Relaxed structures from a DFT study of Mn substituting for Ir at the Σ3 (111)[1-10] symmetric tilt grain boundary in CsCl-type IrAl

They can include metastable forms and reference structures, such as a clean host or a free molecule. Learned potentials proposed many of the starting structures, and made any amorphous part.

A periodic cell (Al64Ir63Mn, net moment 3.9 μB), relaxed in r2SCAN with the first 20 atoms held:
128
Lattice="8.4672 0 0 4.2336 7.3328 0 0 0 28.9184" pbc="T T T"
Al 3.175 0.611 0
Al 7.409 0.611 0
Al 5.292 4.277 0
Al 9.526 4.277 0
Ir 3.175 3.055 1.289
Ir 7.409 3.055 1.289
Ir 5.292 6.722 1.289
Ir 9.526 6.722 1.289
Al 1.058 1.833 1.959
Al 5.292 1.833 1.959
Al 3.175 5.5 1.959
Al 7.409 5.5 1.959
Al 1.058 1.833 26.959
Al 5.292 1.833 26.959
Al 3.175 5.5 26.959
Al 7.409 5.5 26.959
Ir 3.175 3.055 27.63
Ir 7.409 3.055 27.63
Ir 5.292 6.722 27.63
Ir 9.526 6.722 27.63
Ir 3.175 0.611 2.969
Ir 7.409 0.61 2.971
Ir 5.291 4.277 2.971
Ir 9.526 4.277 2.971
Al 3.176 3.055 3.787
Al 7.409 3.055 3.782
Al 5.292 6.722 3.787
Al 9.526 6.722 3.787
Ir 1.059 1.833 4.663
Ir 5.292 1.833 4.663
Ir 3.176 5.499 4.665
Ir 7.409 5.499 4.663
Al 3.176 0.611 5.486
Al 7.41 0.609 5.493
Al 5.291 4.278 5.493
Al 9.528 4.278 5.493
Ir 3.177 3.057 6.385
Ir 7.41 3.055 6.374
Ir 5.292 6.721 6.385
Ir 9.528 6.721 6.385
Al 1.06 1.833 7.227
Al 5.294 1.833 7.227
Al 3.177 5.5 7.233
Al 7.41 5.499 7.227
Ir 3.177 0.611 8.073
Ir 7.411 0.612 8.091
Ir 5.294 4.277 8.091
Ir 9.527 4.277 8.091
Al 7.411 3.055 8.947
Al 3.178 3.057 8.991
Al 5.293 6.721 8.991
Al 9.529 6.721 8.991
Ir 1.063 1.832 9.798
Ir 5.292 1.832 9.799
Ir 3.178 5.5 9.817
Ir 7.412 5.503 9.798
Al 3.178 0.611 10.619
Al 7.412 0.582 10.684
Al 5.27 4.292 10.684
Al 9.553 4.292 10.684
Ir 7.412 3.055 11.445
Ir 3.178 2.981 11.572
Ir 5.359 6.759 11.572
Ir 9.464 6.759 11.572
Al 5.383 1.884 12.447
Al 9.44 1.884 12.448
Al 7.411 5.398 12.448
Al 3.177 5.5 12.504
Mn 3.179 0.612 13.171
Ir 7.411 0.62 13.174
Ir 5.302 4.273 13.174
Ir 9.521 4.273 13.174
Al 3.181 3.122 14.534
Al 7.416 3.059 14.509
Al 5.243 6.693 14.534
Al 9.587 6.693 14.535
Ir 3.178 0.613 15.665
Ir 7.412 0.615 15.768
Ir 5.297 4.279 15.768
Ir 9.528 4.28 15.768
Al 1.073 1.829 16.395
Al 5.283 1.829 16.395
Al 3.179 5.502 16.433
Al 7.412 5.516 16.395
Ir 3.179 3.055 17.423
Ir 7.412 3.058 17.422
Ir 5.299 6.727 17.423
Ir 9.527 6.726 17.423
Al 3.179 0.614 18.214
Al 7.412 0.618 18.252
Al 5.299 4.278 18.252
Al 9.525 4.278 18.252
Ir 1.065 1.833 19.116
Ir 5.291 1.833 19.116
Ir 3.179 5.502 19.125
Ir 7.412 5.507 19.116
Al 3.178 3.056 19.949
Al 7.412 3.058 19.945
Al 5.296 6.725 19.95
Al 9.527 6.725 19.949
Ir 3.178 0.613 20.833
Ir 7.411 0.614 20.837
Ir 5.295 4.279 20.837
Ir 9.527 4.279 20.837
Al 1.061 1.835 21.686
Al 5.293 1.835 21.686
Al 3.177 5.501 21.69
Al 7.411 5.502 21.686
Ir 3.177 3.057 22.541
Ir 7.41 3.057 22.541
Ir 5.294 6.723 22.541
Ir 9.527 6.723 22.541
Al 3.176 0.612 23.425
Al 7.41 0.613 23.428
Al 5.294 4.278 23.428
Al 9.527 4.278 23.428
Ir 1.06 1.834 24.256
Ir 5.293 1.834 24.256
Ir 3.176 5.5 24.258
Ir 7.41 5.501 24.257
Al 3.176 3.056 25.133
Al 7.409 3.056 25.133
Al 5.293 6.723 25.134
Al 9.526 6.723 25.133
Ir 3.175 0.611 25.949
Ir 7.409 0.611 25.949
Ir 5.292 4.278 25.95
Ir 9.526 4.278 25.95

A periodic cell (Al64Ir63Mn, net moment 3.7 μB), relaxed in r2SCAN with the first 20 atoms held:
128
Lattice="8.4672 0 0 4.2336 7.3328 0 0 0 28.9184" pbc="T T T"
Al 3.175 0.611 0
Al 7.409 0.611 0
Al 5.292 4.277 0
Al 9.526 4.277 0
Ir 3.175 3.055 1.289
Ir 7.409 3.055 1.289
Ir 5.292 6.722 1.289
Ir 9.526 6.722 1.289
Al 1.058 1.833 1.959
Al 5.292 1.833 1.959
Al 3.175 5.5 1.959
Al 7.409 5.5 1.959
Al 1.058 1.833 26.959
Al 5.292 1.833 26.959
Al 3.175 5.5 26.959
Al 7.409 5.5 26.959
Ir 3.175 3.055 27.63
Ir 7.409 3.055 27.63
Ir 5.292 6.722 27.63
Ir 9.526 6.722 27.63
Ir 3.175 0.612 2.968
Ir 7.409 0.611 2.97
Ir 5.291 4.277 2.968
Ir 9.526 4.277 2.968
Al 3.176 3.056 3.786
Al 7.409 3.055 3.784
Al 5.293 6.722 3.784
Al 9.527 6.722 3.785
Ir 1.059 1.833 4.663
Ir 5.293 1.833 4.664
Ir 3.176 5.501 4.663
Ir 7.41 5.5 4.657
Al 3.176 0.612 5.489
Al 7.41 0.612 5.49
Al 5.293 4.278 5.489
Al 9.527 4.278 5.489
Ir 3.177 3.056 6.379
Ir 7.41 3.059 6.377
Ir 5.296 6.721 6.377
Ir 9.525 6.721 6.378
Al 1.059 1.834 7.235
Al 5.295 1.834 7.235
Al 3.177 5.502 7.235
Al 7.41 5.501 7.222
Ir 3.177 0.614 8.081
Ir 7.411 0.612 8.081
Ir 5.292 4.278 8.081
Ir 9.529 4.278 8.081
Al 7.411 3.046 8.964
Al 3.178 3.057 8.976
Al 5.285 6.729 8.964
Al 9.537 6.729 8.964
Ir 1.088 1.85 9.822
Ir 5.268 1.85 9.822
Ir 3.178 5.471 9.822
Ir 7.411 5.501 9.785
Al 3.178 0.591 10.654
Al 7.411 0.613 10.67
Al 5.314 4.29 10.654
Al 9.509 4.291 10.654
Ir 7.412 3.056 11.485
Ir 5.294 6.724 11.485
Ir 9.53 6.724 11.485
Mn 3.178 3.057 11.699
Al 5.349 1.803 12.539
Al 9.473 1.803 12.54
Al 7.411 5.501 12.484
Al 11.645 5.564 12.539
Ir 3.178 0.638 13.13
Ir 5.273 4.267 13.13
Ir 9.551 4.266 13.13
Ir 7.412 0.613 13.184
Al 7.418 3.081 14.493
Al 5.319 6.717 14.493
Al 9.517 6.717 14.493
Al 3.184 3.06 14.575
Ir 3.18 0.614 15.745
Ir 5.298 4.281 15.744
Ir 9.531 4.28 15.745
Ir 7.414 0.614 15.757
Al 1.062 1.835 16.424
Al 5.297 1.836 16.425
Al 3.18 5.503 16.425
Al 7.414 5.503 16.4
Ir 3.18 3.058 17.426
Ir 7.414 3.059 17.427
Ir 5.298 6.724 17.427
Ir 9.53 6.724 17.427
Al 3.18 0.613 18.241
Al 7.413 0.614 18.25
Al 5.297 4.28 18.241
Al 9.529 4.28 18.241
Ir 1.063 1.836 19.122
Ir 5.296 1.836 19.122
Ir 3.179 5.502 19.122
Ir 7.413 5.502 19.118
Al 3.179 3.058 19.952
Al 7.413 3.058 19.951
Al 5.296 6.724 19.951
Al 9.529 6.724 19.951
Ir 3.179 0.613 20.836
Ir 7.412 0.613 20.839
Ir 5.295 4.279 20.836
Ir 9.529 4.279 20.836
Al 1.061 1.835 21.69
Al 5.295 1.835 21.69
Al 3.178 5.502 21.69
Al 7.412 5.501 21.687
Ir 3.178 3.057 22.542
Ir 7.411 3.057 22.542
Ir 5.295 6.723 22.542
Ir 9.528 6.723 22.542
Al 3.177 0.612 23.428
Al 7.411 0.612 23.428
Al 5.294 4.279 23.428
Al 9.527 4.279 23.428
Ir 1.06 1.834 24.258
Ir 5.293 1.834 24.258
Ir 3.177 5.5 24.258
Ir 7.41 5.5 24.257
Al 3.176 3.056 25.134
Al 7.41 3.056 25.134
Al 5.293 6.722 25.134
Al 9.527 6.722 25.134
Ir 3.176 0.611 25.95
Ir 7.409 0.611 25.949
Ir 9.526 4.278 25.95
Ir 5.293 4.278 25.95

A slab (Al64Ir63Mn, net moment 4.2 μB), relaxed in r2SCAN with the first 20 atoms held:
128
Lattice="8.4672 0 0 4.2336 7.3328 0 0 0 40.12" pbc="T T F"
Al 5.289 1.839 17.598
Al 9.523 1.839 17.598
Al 7.406 5.506 17.598
Al 11.639 5.506 17.598
Ir 3.172 3.061 18.259
Ir 7.406 3.061 18.259
Ir 5.289 6.728 18.259
Ir 9.523 6.728 18.259
Al 3.172 0.617 19.563
Al 7.406 0.617 19.563
Al 5.289 4.283 19.563
Al 9.523 4.283 19.563
Ir 3.172 3.061 20.841
Ir 7.406 3.061 20.841
Ir 5.289 6.728 20.841
Ir 9.523 6.728 20.841
Al 5.289 1.839 21.519
Al 9.523 1.839 21.519
Al 7.406 5.506 21.519
Al 11.639 5.506 21.519
Mn 3.172 0.619 6.371
Ir 7.406 0.607 6.495
Ir 5.275 4.295 6.496
Ir 9.537 4.295 6.496
Al 5.389 1.9 7.118
Al 9.423 1.9 7.118
Al 7.406 5.391 7.115
Al 11.64 5.509 7.064
Ir 3.172 2.952 7.967
Ir 5.386 6.786 7.968
Ir 9.426 6.786 7.968
Ir 7.406 3.064 8.094
Al 3.172 0.619 8.945
Al 7.406 0.584 8.874
Al 5.259 4.302 8.875
Al 9.553 4.302 8.875
Ir 11.64 5.508 9.75
Ir 5.292 1.843 9.763
Ir 9.52 1.843 9.763
Ir 7.406 5.505 9.762
Al 3.172 3.063 10.542
Al 5.289 6.729 10.542
Al 9.523 6.729 10.542
Al 7.406 3.063 10.592
Ir 3.172 0.619 11.491
Ir 7.406 0.62 11.475
Ir 5.29 4.285 11.475
Ir 9.522 4.285 11.475
Al 5.29 1.841 12.324
Al 9.522 1.841 12.324
Al 7.406 5.506 12.323
Al 11.64 5.507 12.32
Ir 3.172 3.064 13.171
Ir 7.406 3.063 13.185
Ir 5.288 6.729 13.171
Ir 9.524 6.729 13.171
Al 3.172 0.618 14.067
Al 7.406 0.617 14.059
Al 5.288 4.285 14.059
Al 9.524 4.285 14.059
Ir 5.289 1.84 14.891
Ir 9.523 1.84 14.891
Ir 7.406 5.507 14.891
Ir 11.64 5.507 14.888
Al 3.172 3.062 15.762
Al 7.406 3.062 15.767
Al 5.289 6.729 15.762
Al 9.523 6.729 15.762
Ir 3.172 0.618 16.584
Ir 7.406 0.618 16.581
Ir 5.288 4.285 16.581
Ir 9.523 4.285 16.581
Ir 3.172 0.617 22.522
Ir 7.406 0.617 22.521
Ir 5.289 4.283 22.521
Ir 9.523 4.283 22.521
Al 3.172 3.06 23.339
Al 7.406 3.06 23.339
Al 5.289 6.727 23.339
Al 9.523 6.727 23.339
Ir 5.289 1.839 24.214
Ir 9.523 1.839 24.214
Ir 7.406 5.505 24.214
Ir 11.639 5.505 24.214
Al 3.172 0.616 25.048
Al 7.406 0.616 25.048
Al 5.289 4.282 25.048
Al 9.523 4.282 25.048
Ir 3.172 3.06 25.925
Ir 7.406 3.06 25.925
Ir 5.289 6.726 25.925
Ir 9.523 6.726 25.925
Al 5.289 1.837 26.792
Al 9.523 1.837 26.792
Al 7.406 5.503 26.792
Al 11.639 5.503 26.792
Ir 3.172 0.614 27.633
Ir 7.406 0.614 27.633
Ir 5.289 4.28 27.633
Ir 9.523 4.28 27.633
Al 3.172 3.058 28.51
Al 7.406 3.058 28.51
Al 5.289 6.725 28.51
Al 9.523 6.725 28.51
Ir 5.289 1.835 29.348
Ir 9.523 1.835 29.348
Ir 7.406 5.502 29.348
Ir 11.639 5.502 29.347
Al 3.172 0.614 30.261
Al 7.406 0.614 30.261
Al 5.289 4.28 30.261
Al 9.523 4.28 30.261
Ir 3.172 3.058 31.019
Ir 7.406 3.058 31.019
Ir 5.289 6.724 31.019
Ir 9.523 6.724 31.019
Al 5.289 1.837 32.159
Al 9.523 1.837 32.159
Al 7.406 5.504 32.159
Al 11.639 5.504 32.159
Ir 3.172 0.616 32.75
Ir 7.406 0.616 32.749
Ir 5.289 4.282 32.749
Ir 9.523 4.282 32.749
Al 3.172 3.057 33.624
Al 7.406 3.057 33.625
Al 5.289 6.723 33.624
Al 9.523 6.723 33.625

A slab (Al64Ir63Mn, net moment 4.5 μB), relaxed in r2SCAN with the first 20 atoms held:
128
Lattice="8.4672 0 0 4.2336 7.3328 0 0 0 40.12" pbc="T T F"
Al 5.289 1.839 17.598
Al 9.523 1.839 17.598
Al 7.406 5.506 17.598
Al 11.639 5.506 17.598
Ir 3.172 3.061 18.259
Ir 7.406 3.061 18.259
Ir 5.289 6.728 18.259
Ir 9.523 6.728 18.259
Al 3.172 0.617 19.563
Al 7.406 0.617 19.563
Al 5.289 4.283 19.563
Al 9.523 4.283 19.563
Ir 3.172 3.061 20.841
Ir 7.406 3.061 20.841
Ir 5.289 6.728 20.841
Ir 9.523 6.728 20.841
Al 5.289 1.839 21.519
Al 9.523 1.839 21.519
Al 7.406 5.506 21.519
Al 11.639 5.506 21.519
Ir 7.405 0.616 6.451
Ir 3.171 0.706 6.53
Ir 5.207 4.235 6.531
Ir 9.603 4.235 6.531
Al 5.364 1.792 7.042
Al 9.446 1.791 7.042
Al 7.405 5.502 7.046
Al 11.638 5.593 7.041
Mn 3.171 3.059 7.76
Ir 7.405 3.077 8.049
Ir 5.303 6.716 8.049
Ir 9.507 6.716 8.049
Al 3.171 0.603 8.904
Al 7.405 0.614 8.868
Al 5.298 4.286 8.905
Al 9.512 4.286 8.905
Ir 1.073 1.847 9.742
Ir 5.27 1.847 9.742
Ir 3.171 5.482 9.743
Ir 7.405 5.503 9.772
Al 3.171 3.059 10.543
Al 7.405 3.047 10.571
Al 5.278 6.731 10.571
Al 9.532 6.731 10.571
Ir 3.171 0.617 11.48
Ir 7.405 0.615 11.487
Ir 5.286 4.28 11.48
Ir 9.524 4.28 11.48
Al 5.291 1.835 12.316
Al 9.519 1.835 12.316
Al 7.405 5.503 12.326
Al 11.639 5.506 12.316
Ir 3.171 3.059 13.172
Ir 7.405 3.064 13.178
Ir 5.293 6.723 13.178
Ir 9.518 6.723 13.178
Al 3.172 0.616 14.063
Al 7.405 0.615 14.061
Al 5.288 4.282 14.063
Al 9.522 4.282 14.063
Ir 5.289 1.838 14.89
Ir 9.522 1.838 14.89
Ir 7.405 5.504 14.898
Ir 11.639 5.505 14.889
Al 3.172 3.06 15.761
Al 7.405 3.06 15.764
Al 5.289 6.726 15.764
Al 9.522 6.726 15.764
Ir 3.172 0.618 16.584
Ir 7.406 0.617 16.582
Ir 5.288 4.283 16.584
Ir 9.524 4.283 16.584
Ir 3.172 0.616 22.522
Ir 7.406 0.616 22.521
Ir 5.289 4.283 22.521
Ir 9.523 4.283 22.521
Al 3.172 3.059 23.339
Al 7.406 3.059 23.339
Al 5.289 6.725 23.339
Al 9.523 6.725 23.339
Ir 5.289 1.837 24.214
Ir 9.523 1.837 24.214
Ir 7.406 5.503 24.214
Ir 11.64 5.503 24.214
Al 3.172 0.614 25.048
Al 7.406 0.614 25.048
Al 5.289 4.28 25.048
Al 9.523 4.28 25.048
Ir 3.172 3.057 25.925
Ir 7.406 3.057 25.925
Ir 5.289 6.724 25.925
Ir 9.523 6.724 25.925
Al 5.289 1.834 26.792
Al 9.523 1.834 26.792
Al 7.406 5.501 26.792
Al 11.64 5.501 26.792
Ir 3.172 0.611 27.632
Ir 7.406 0.611 27.633
Ir 5.289 4.278 27.633
Ir 9.523 4.278 27.632
Al 3.173 3.055 28.51
Al 7.406 3.055 28.51
Al 5.289 6.722 28.51
Al 9.523 6.722 28.51
Ir 5.289 1.832 29.347
Ir 9.523 1.832 29.347
Ir 7.406 5.498 29.347
Ir 11.64 5.498 29.347
Al 3.173 0.61 30.26
Al 7.406 0.611 30.261
Al 5.289 4.277 30.261
Al 9.523 4.277 30.261
Ir 3.172 3.054 31.019
Ir 7.406 3.054 31.019
Ir 5.289 6.72 31.019
Ir 9.523 6.72 31.018
Al 5.289 1.833 32.159
Al 9.523 1.833 32.159
Al 7.406 5.5 32.159
Al 11.64 5.5 32.159
Ir 3.172 0.612 32.749
Ir 7.406 0.611 32.749
Ir 5.289 4.278 32.749
Ir 9.523 4.278 32.749
Al 3.172 3.052 33.624
Al 7.406 3.052 33.624
Al 5.289 6.719 33.624
Al 9.523 6.719 33.624

A slab (Al64Ir63Mn, net moment 4.6 μB), relaxed in r2SCAN with the first 20 atoms held:
128
Lattice="8.4672 0 0 4.2336 7.3328 0 0 0 40.12" pbc="T T F"
Al 5.289 1.839 17.598
Al 9.523 1.839 17.598
Al 7.406 5.506 17.598
Al 11.639 5.506 17.598
Ir 3.172 3.061 18.259
Ir 7.406 3.061 18.259
Ir 5.289 6.728 18.259
Ir 9.523 6.728 18.259
Al 3.172 0.617 19.563
Al 7.406 0.617 19.563
Al 5.289 4.283 19.563
Al 9.523 4.283 19.563
Ir 3.172 3.061 20.841
Ir 7.406 3.061 20.841
Ir 5.289 6.728 20.841
Ir 9.523 6.728 20.841
Al 5.289 1.839 21.519
Al 9.523 1.839 21.519
Al 7.406 5.506 21.519
Al 11.639 5.506 21.519
Ir 7.407 0.644 6.525
Ir 5.315 4.269 6.526
Ir 9.498 4.269 6.526
Al 11.64 5.504 7.027
Al 1.083 1.822 7.105
Al 5.263 1.822 7.105
Al 7.406 5.537 7.103
Ir 3.173 3.034 8.038
Ir 5.311 6.739 8.04
Ir 9.502 6.739 8.039
Ir 7.407 3.06 8.083
Al 3.173 0.615 8.681
Al 7.406 0.616 8.903
Al 5.29 4.282 8.903
Al 9.524 4.281 8.903
Ir 1.067 1.831 9.767
Ir 5.279 1.831 9.767
Ir 7.406 5.517 9.766
Ir 11.64 5.504 9.8
Al 3.173 3.053 10.56
Al 7.406 3.06 10.573
Al 5.295 6.729 10.561
Al 9.518 6.729 10.561
Ir 3.173 0.616 11.465
Ir 7.406 0.621 11.489
Ir 5.295 4.279 11.489
Ir 9.518 4.279 11.489
Al 1.06 1.835 12.321
Al 5.286 1.835 12.32
Al 7.406 5.508 12.32
Al 11.64 5.504 12.33
Ir 3.173 3.062 13.177
Ir 7.406 3.06 13.187
Ir 5.288 6.725 13.177
Ir 9.525 6.725 13.177
Al 3.173 0.616 14.047
Al 7.406 0.617 14.064
Al 5.29 4.282 14.064
Al 9.522 4.281 14.064
Ir 5.288 1.837 14.894
Ir 9.524 1.837 14.894
Ir 7.406 5.507 14.894
Ir 11.64 5.505 14.896
Al 3.172 3.059 15.762
Al 7.406 3.06 15.764
Al 5.29 6.727 15.762
Al 9.522 6.727 15.762
Ir 3.172 0.617 16.582
Ir 7.406 0.617 16.585
Ir 5.289 4.284 16.586
Ir 9.523 4.284 16.585
Ir 3.172 0.618 22.524
Ir 7.406 0.618 22.522
Ir 5.289 4.284 22.524
Ir 9.523 4.284 22.524
Al 3.172 3.062 23.339
Al 7.405 3.061 23.338
Al 5.288 6.729 23.338
Al 9.523 6.729 23.338
Ir 5.288 1.841 24.218
Ir 9.522 1.841 24.218
Ir 7.405 5.507 24.213
Ir 11.639 5.507 24.217
Al 3.172 0.62 25.05
Al 7.405 0.618 25.043
Al 5.287 4.284 25.049
Al 9.523 4.284 25.049
Ir 3.172 3.062 25.932
Ir 7.405 3.059 25.93
Ir 5.285 6.73 25.93
Ir 9.525 6.73 25.93
Al 5.284 1.842 26.793
Al 9.526 1.842 26.793
Al 7.405 5.506 26.762
Al 11.639 5.502 26.793
Ir 3.171 0.618 27.642
Ir 7.405 0.617 27.638
Ir 5.287 4.283 27.642
Ir 9.522 4.283 27.642
Al 3.171 3.062 28.52
Al 7.405 3.058 28.509
Al 5.285 6.73 28.509
Al 9.524 6.73 28.509
Ir 7.405 5.505 29.309
Ir 5.279 1.844 29.366
Ir 9.53 1.844 29.366
Ir 11.638 5.495 29.366
Al 7.405 0.618 30.224
Al 3.171 0.622 30.288
Al 5.284 4.282 30.287
Al 9.525 4.282 30.287
Ir 7.404 3.052 31.032
Ir 5.281 6.731 31.032
Ir 9.529 6.731 31.032
Ir 3.171 3.062 31.081
Al 7.404 5.507 31.824
Al 1.079 1.855 32.167
Al 5.263 1.855 32.167
Al 3.17 5.479 32.166
Ir 7.404 0.618 32.705
Ir 3.171 0.546 32.845
Ir 5.351 4.321 32.843
Ir 9.457 4.321 32.843
Al 7.404 2.912 33.64
Al 3.171 3.058 33.642
Al 5.157 6.801 33.64
Al 9.653 6.8 33.64
Mn 7.405 5.508 34.364
